Relaxed structures: Si0.125Ge0.875/Si on Si0.625Ge0.375(001)

Each layer is strained to the substrate's lattice, and an alloy is one quasirandom cell.

A superlattice of the two layers (Ge41Si55), relaxed in r2SCAN:
96
Lattice="7.798 0 0 0 7.798 0 0 0 33.1993" pbc="T T T"
Si 0.026 0.007 0.715
Ge 3.871 0.002 0.703
Ge 0.001 3.893 0.691
Ge 3.898 3.897 0.677
Si 1.927 0.006 2.102
Ge 5.872 0.005 2.101
Ge 1.954 3.894 2.126
Ge 5.844 3.894 2.125
Ge 1.972 1.917 3.542
Ge 1.946 5.881 3.518
Ge 5.851 5.854 3.542
Ge 5.824 1.943 3.565
Ge 0.004 1.946 4.971
Si 3.893 1.942 4.964
Ge 0.004 5.852 4.978
Ge 3.894 5.856 4.966
Ge 0 0.006 6.415
Ge 3.898 0.029 6.382
Ge 0.004 3.892 6.409
Ge 3.894 3.87 6.377
Ge 1.959 0.009 7.835
Ge 5.839 0.009 7.835
Ge 1.955 3.889 7.841
Ge 5.843 3.889 7.841
Ge 1.973 1.945 9.293
Ge 5.826 1.941 9.298
Ge 1.95 5.852 9.262
Ge 5.849 5.856 9.267
Ge 0.004 1.918 10.72
Si 3.896 1.943 10.696
Ge 0.005 5.88 10.719
Ge 3.896 5.853 10.696
Si 0.025 0.005 12.145
Ge 3.872 0.028 12.118
Ge 0 3.895 12.125
Ge 3.899 3.87 12.094
Si 1.932 0.01 13.522
Ge 5.867 0.009 13.522
Ge 1.958 3.889 13.546
Ge 5.839 3.889 13.547
Ge 1.951 5.881 14.933
Ge 1.972 1.916 14.967
Ge 5.824 1.942 14.992
Ge 5.846 5.855 14.959
Ge 0.005 1.944 16.401
Si 3.892 1.938 16.392
Ge 0.006 5.854 16.392
Ge 3.892 5.86 16.392
Si 3.892 3.876 17.745
Si 3.898 0.024 17.765
Si 0.006 3.9 17.773
Si 0.001 7.797 17.784
Si 1.953 0.004 19.11
Si 5.844 0.003 19.107
Si 1.955 3.896 19.104
Si 5.842 3.896 19.092
Si 5.848 1.953 20.447
Si 1.954 5.847 20.445
Si 5.844 5.846 20.441
Si 1.95 1.951 20.451
Si 3.9 1.951 21.791
Si 7.797 1.951 21.79
Si 3.9 5.848 21.79
Si 7.797 5.847 21.783
Si 3.9 0 23.131
Si 0 3.901 23.13
Si 3.899 3.9 23.133
Si -0.001 7.797 23.129
Si 1.949 0 24.473
Si 5.849 0 24.473
Si 1.949 3.899 24.473
Si 5.849 3.899 24.473
Si 1.95 1.95 25.816
Si 5.848 1.95 25.815
Si 1.95 5.848 25.816
Si 5.848 5.848 25.815
Si -0.001 1.951 27.156
Si 3.9 1.952 27.16
Si -0.001 5.847 27.156
Si 3.9 5.846 27.159
Si 0 0 28.494
Si 3.9 -0.001 28.498
Si 3.901 3.9 28.508
Si 7.796 3.899 28.5
Si 1.945 3.9 29.843
Si 1.948 7.797 29.835
Si 5.851 7.797 29.837
Si 5.853 3.9 29.854
Si 1.943 1.945 31.177
Si 5.856 1.939 31.187
Si 1.943 5.853 31.183
Si 5.856 5.859 31.193
Si 0.005 1.921 32.531
Si 3.895 1.942 32.504
Si 0.005 5.877 32.541
Si 3.895 5.855 32.508
